Relaxed crystal structures

GeRuSiO6 (P-31m), relaxed in r2SCAN:
{"group": "P-31m", "cell": {"a": 4.693, "c": 8.355}, "sites": [["Ge", "2c", "1/3", "2/3", 0], ["Ru", "2d", "1/3", "2/3", 0.5], ["Si", "2e", 0, 0, 0.2414], ["O", "6k", 0.3117, 0, 0.3623], ["O", "6k", 0.3272, 0, 0.8774]]}

GeRuSiO6 (P-421m), relaxed in r2SCAN:
{"group": "P-42_1m", "cell": {"a": 4.38, "c": 34.69}, "sites": [["Ru", "2c", 0, 0.5, 0.023], ["Ru", "2c", 0, 0.5, 0.932], ["Ru", "2c", 0, 0.5, 0.1146], ["Ru", "2c", 0, 0.5, 0.841], ["Ge", "2c", 0, 0.5, 0.2038], ["Ge", "2c", 0, 0.5, 0.7547], ["Ge", "2c", 0, 0.5, 0.2872], ["Ge", "2c", 0, 0.5, 0.6718], ["Si", "2c", 0, 0.5, 0.3678], ["Si", "2c", 0, 0.5, 0.5941], ["Si", "2c", 0, 0.5, 0.4434], ["Si", "2c", 0, 0.5, 0.5187], ["O", "4e", 0.3065, 0.8065, 0.0228], ["O", "4e", 0.3068, 0.8068, 0.9311], ["O", "4e", 0.3074, 0.8074, 0.114], ["O", "4e", 0.3096, 0.8096, 0.8395], ["O", "4e", 0.3029, 0.8029, 0.2041], ["O", "4e", 0.3054, 0.8054, 0.7546], ["O", "4e", 0.3061, 0.8061, 0.2869], ["O", "4e", 0.3117, 0.8117, 0.6706], ["O", "4e", 0.3057, 0.8057, 0.3689], ["O", "4e", 0.3117, 0.8117, 0.5943], ["O", "4e", 0.3125, 0.8125, 0.4436], ["O", "4e", 0.3126, 0.8126, 0.5189]]}

GeRuSiO6 (P21), relaxed in r2SCAN:
{"group": "P2_1", "cell": {"a": 4.523, "b": 4.522, "c": 38.559, "beta": 88.39}, "sites": [["Si", "2a", 0.9135, 0.835, 0.0223], ["Si", "2a", 0.4028, 0.6731, 0.0669], ["Si", "2a", 0.5539, 0.1732, 0.1115], ["Si", "2a", 0.043, 0.339, 0.1562], ["Ge", "2a", 0.8343, 0.8304, 0.2041], ["Ge", "2a", 0.3599, 0.4983, 0.2492], ["Ge", "2a", 0.803, 0.0092, 0.2822], ["Ge", "2a", 0.289, 0.4989, 0.3212], ["Ru", "2a", 0.7819, -0.0012, 0.3594], ["Ru", "2a", 0.2741, 0.4995, 0.3994], ["Ru", "2a", 0.7645, -0.0013, 0.4402], ["Ru", "2a", 0.2546, 0.4986, 0.48], ["O", "2a", 0.9765, 0.1773, 0.0135], ["O", "2a", 0.569, 0.775, 0.0311], ["O", "2a", 0.0625, 0.733, 0.058], ["O", "2a", 0.4619, 0.3309, 0.0757], ["O", "2a", 0.4954, 0.8309, 0.1026], ["O", "2a", 0.8936, 0.2326, 0.1206], ["O", "2a", 0.387, 0.2751, 0.1472], ["O", "2a", -0.0258, 0.6825, 0.1647], ["O", "2a", -0.0559, 0.1896, 0.1931], ["O", "2a", 0.4816, 0.6666, 0.2096], ["O", "2a", 0.6051, 0.1813, 0.2475], ["O", "2a", 1.0048, 0.768, 0.2453], ["O", "2a", 0.1133, 0.3046, 0.283], ["O", "2a", 0.4998, 0.6974, 0.2856], ["O", "2a", 0.5996, 0.1993, 0.3201], ["O", "2a", 0.9894, 0.8072, 0.3192], ["O", "2a", 0.091, 0.3085, 0.3586], ["O", "2a", 0.4734, 0.6921, 0.3587], ["O", "2a", 0.5791, 0.1937, 0.3995], ["O", "2a", 0.9688, 0.8033, 0.3995], ["O", "2a", 0.0689, 0.3028, 0.4396], ["O", "2a", 0.4601, 0.6943, 0.4395], ["O", "2a", 0.5567, 0.1966, 0.4799], ["O", "2a", 0.9528, 0.8003, 0.4799]]}

GeRuSiO6 (P21), relaxed in r2SCAN:
{"group": "P2_1", "cell": {"a": 5.501, "b": 4.733, "c": 33.035, "beta": 88.9}, "sites": [["Ru", "2a", 0.4165, 0.0069, 0.039], ["Ru", "2a", 0.9105, 0.5157, 0.0365], ["Ru", "2a", 0.7398, 0.0048, 0.1121], ["Ru", "2a", 0.2125, 0.5, 0.1124], ["Ge", "2a", 0.5819, 0.5172, 0.176], ["Ge", "2a", 0.2105, 0.8174, 0.2313], ["Ge", "2a", 0.873, 0.3202, 0.2502], ["Ge", "2a", 0.5349, -0.0496, 0.3059], ["Si", "2a", 0.1776, 0.231, 0.3677], ["Si", "2a", 0.8448, 0.7328, 0.377], ["Si", "2a", 0.5088, 0.4091, 0.4354], ["Si", "2a", 0.1684, 0.7096, 0.4964], ["O", "2a", 0.6153, 0.7006, 0.0148], ["O", "2a", 0.1181, 0.8203, 0.0158], ["O", "2a", 0.2093, 0.3234, 0.0598], ["O", "2a", 0.7131, 0.2055, 0.0604], ["O", "2a", 0.9423, 0.7135, 0.0888], ["O", "2a", 0.4357, 0.8035, 0.0935], ["O", "2a", 0.5013, 0.2946, 0.1355], ["O", "2a", -0.0066, 0.2294, 0.1309], ["O", "2a", 0.7731, 0.7922, 0.164], ["O", "2a", 0.6462, 0.2842, 0.2147], ["O", "2a", 0.2867, 0.6735, 0.1836], ["O", "2a", 0.9533, 0.6737, 0.2552], ["O", "2a", 0.1427, 0.1749, 0.2306], ["O", "2a", 0.4583, 0.7586, 0.2629], ["O", "2a", 0.7652, 0.1963, 0.2964], ["O", "2a", 0.6386, 0.7224, 0.3426], ["O", "2a", 0.2753, 0.1224, 0.3239], ["O", "2a", 0.9479, 0.0473, 0.3842], ["O", "2a", 0.0793, 0.5491, 0.3629], ["O", "2a", 0.3982, 0.2186, 0.3995], ["O", "2a", 0.7218, 0.6146, 0.4182], ["O", "2a", 0.6251, 0.2078, 0.4694], ["O", "2a", 0.289, 0.5949, 0.4547], ["O", "2a", 0.0632, 0.0226, 0.489]]}

GeRuSiO6 (P21), relaxed in r2SCAN:
{"group": "P2_1", "cell": {"a": 5.376, "b": 4.579, "c": 32.25, "beta": 88.91}, "sites": [["Ru", "2a", 0.7473, 0, -0.0006], ["Ru", "2a", 0.0698, -0.0031, 0.0786], ["Ru", "2a", 0.5747, 0.4988, 0.0802], ["Ru", "2a", 0.3885, -0.007, 0.1579], ["Ge", "2a", 0.8846, 0.5064, 0.1572], ["Ge", "2a", 0.725, 0.019, 0.2345], ["Ge", "2a", 0.181, 0.4909, 0.2286], ["Ge", "2a", 0.5351, 0.5554, 0.3], ["Si", "2a", 0.1798, 0.8468, 0.3629], ["Si", "2a", 0.8466, 0.3508, 0.374], ["Si", "2a", 0.5103, 1.0075, 0.4332], ["Si", "2a", 0.1708, 0.32, 0.496], ["O", "2a", 0.547, 0.3124, 0.0242], ["O", "2a", 0.0458, 0.19, 0.0241], ["O", "2a", 0.2767, 0.688, 0.055], ["O", "2a", 0.7747, 0.81, 0.0554], ["O", "2a", 0.8698, 0.3131, 0.1049], ["O", "2a", 0.3722, 0.1819, 0.1026], ["O", "2a", 0.5998, 0.6861, 0.1355], ["O", "2a", 0.0945, 0.8009, 0.133], ["O", "2a", 0.174, 0.3221, 0.1774], ["O", "2a", 0.6773, 0.2031, 0.1825], ["O", "2a", 0.9142, 0.7192, 0.207], ["O", "2a", 0.3991, 0.819, 0.2144], ["O", "2a", 0.4429, 0.3357, 0.2575], ["O", "2a", 0.9619, 0.257, 0.2541], ["O", "2a", 0.7273, 0.8328, 0.2831], ["O", "2a", 0.6417, 0.3289, 0.3382], ["O", "2a", 0.2599, 0.7209, 0.3177], ["O", "2a", 0.9337, 0.683, 0.3809], ["O", "2a", 0.0982, 0.1831, 0.3597], ["O", "2a", 0.4046, 0.814, 0.3953], ["O", "2a", 0.7269, 0.2241, 0.4163], ["O", "2a", 0.623, 0.7975, 0.4683], ["O", "2a", 0.2854, 0.1998, 0.4529], ["O", "2a", 0.0806, 0.6515, 0.4896]]}

GeRuSiO6 (P21/c), relaxed in r2SCAN:
{"group": "P2_1/n", "cell": {"a": 9.652, "b": 8.809, "c": 5.463, "beta": 110.39}, "sites": [["Ru", "4e", 0.0052, 0.9112, 0.2554], ["Si", "4e", 0.2999, 0.0975, 0.2556], ["Ge", "4e", 0.3128, 0.9191, 0.762], ["O", "4e", 0.1159, 0.0782, 0.1446], ["O", "4e", 0.1156, 0.9261, 0.6384], ["O", "4e", 0.3463, 0.2722, 0.2887], ["O", "4e", 0.3758, 0.7332, 0.8128], ["O", "4e", 0.3666, 1.0187, 0.0518], ["O", "4e", 0.3652, 0.0121, 0.5326]]}

GeRuSiO6 (P1), relaxed in r2SCAN:
{"group": "P1", "cell": {"a": 5.401, "b": 4.617, "c": 32.189, "alpha": 89.08, "beta": 89.76, "gamma": 89.93}, "sites": [["Ru", "1a", 0.7473, 0, 0.0075], ["Ru", "1a", 0.246, 0.5061, 0.0071], ["Ru", "1a", 0.9117, 0.5116, -0.0717], ["Ru", "1a", 0.4149, 1.0121, -0.0716], ["Ru", "1a", 0.5815, 0.5206, -0.1514], ["Ru", "1a", 0.0851, 0.0263, -0.1494], ["Ru", "1a", 0.2466, 0.5265, -0.2294], ["Ru", "1a", 0.7705, 0.0258, -0.228], ["Ge", "1a", 0.0577, 0.9905, 0.0841], ["Ge", "1a", 0.5536, 0.4993, 0.0835], ["Ge", "1a", 0.3585, 0.9911, 0.1581], ["Ge", "1a", 0.8479, 0.4899, 0.1553], ["Ge", "1a", 0.6534, -0.0485, 0.2317], ["Ge", "1a", 0.0791, 0.4092, 0.2305], ["Ge", "1a", 0.4306, 0.5467, 0.3032], ["Ge", "1a", 0.3932, 0.0404, -0.2979], ["Si", "1a", 0.0836, 0.8367, 0.3673], ["Si", "1a", 0.7498, 0.3383, 0.3772], ["Si", "1a", 0.4197, -0.0029, 0.4375], ["Si", "1a", 0.0881, 0.3037, 0.5006], ["Si", "1a", 0.7492, 0.3286, -0.3587], ["Si", "1a", 0.0783, 0.833, -0.3714], ["Si", "1a", 0.4101, 0.4936, -0.429], ["Si", "1a", 0.7483, 0.804, -0.4915], ["O", "1a", 0.5439, 0.3183, 0.0316], ["O", "1a", 0.0453, 0.182, 0.0317], ["O", "1a", 0.2743, 0.692, 0.0621], ["O", "1a", 0.7745, 0.8043, 0.0624], ["O", "1a", 0.8387, 0.3066, 0.1048], ["O", "1a", 0.3391, 0.1829, 0.1062], ["O", "1a", 0.5668, 0.6817, 0.1353], ["O", "1a", 0.0688, 0.8017, 0.1355], ["O", "1a", 0.1261, 0.2951, 0.1784], ["O", "1a", 0.6351, 0.1873, 0.1796], ["O", "1a", 0.8708, 0.6833, 0.208], ["O", "1a", 0.3613, 0.8245, 0.2103], ["O", "1a", 0.3316, 0.3327, 0.2617], ["O", "1a", 0.8561, 0.2003, 0.2552], ["O", "1a", 0.6387, 0.7879, 0.2828], ["O", "1a", 0.5435, 0.3148, 0.3413], ["O", "1a", 0.1706, 0.7231, 0.3225], ["O", "1a", 0.8383, 0.6674, 0.3838], ["O", "1a", -0.0001, 0.1704, 0.364], ["O", "1a", 0.3049, 0.8029, 0.401], ["O", "1a", 0.6329, 0.2111, 0.4198], ["O", "1a", 0.5383, 0.789, 0.4731], ["O", "1a", 0.2003, 0.1883, 0.4577], ["O", "1a", -0.006, 0.6318, 0.4941], ["O", "1a", 0.4453, 0.8141, -0.0162], ["O", "1a", 0.9442, 0.6969, -0.0162], ["O", "1a", 0.7142, 0.2013, -0.0478], ["O", "1a", 0.2141, 0.3164, -0.0479], ["O", "1a", 0.1155, 0.8221, -0.0949], ["O", "1a", 0.6145, 0.7058, -0.0956], ["O", "1a", 0.385, 0.2113, -0.1268], ["O", "1a", 0.8817, 0.3288, -0.1266], ["O", "1a", 0.7822, 0.8398, -0.1737], ["O", "1a", 0.2831, 0.7204, -0.1755], ["O", "1a", 0.0463, 0.2332, -0.2031], ["O", "1a", 0.5516, 0.3299, -0.2076], ["O", "1a", 0.4834, 0.8196, -0.2551], ["O", "1a", -0.014, 0.7538, -0.2477], ["O", "1a", 0.2043, 0.3157, -0.2815], ["O", "1a", 0.2914, 0.8168, -0.3364], ["O", "1a", 0.678, 0.1972, -0.3128], ["O", "1a", -0.0164, 0.1605, -0.3784], ["O", "1a", 0.8367, 0.659, -0.355], ["O", "1a", 0.5141, 0.3066, -0.3895], ["O", "1a", 0.1922, 0.7083, -0.4136], ["O", "1a", 0.2976, 0.2832, -0.4635], ["O", "1a", 0.636, 0.6814, -0.4482], ["O", "1a", 0.8426, 0.1299, -0.4845]]}

GeRuSiO6 (P42nm), relaxed in r2SCAN:
{"group": "P4_2nm", "cell": {"a": 4.377, "c": 8.675}, "sites": [["Ru", "2a", 0, 0, 0], ["Si", "2a", 0, 0, 0.3325], ["Ge", "2a", 0, 0, 0.6671], ["O", "4c", 0.3162, 0.3162, 0.9926], ["O", "4c", 0.2931, 0.2931, 0.3258], ["O", "4c", 0.3066, 0.3066, 0.6806]]}
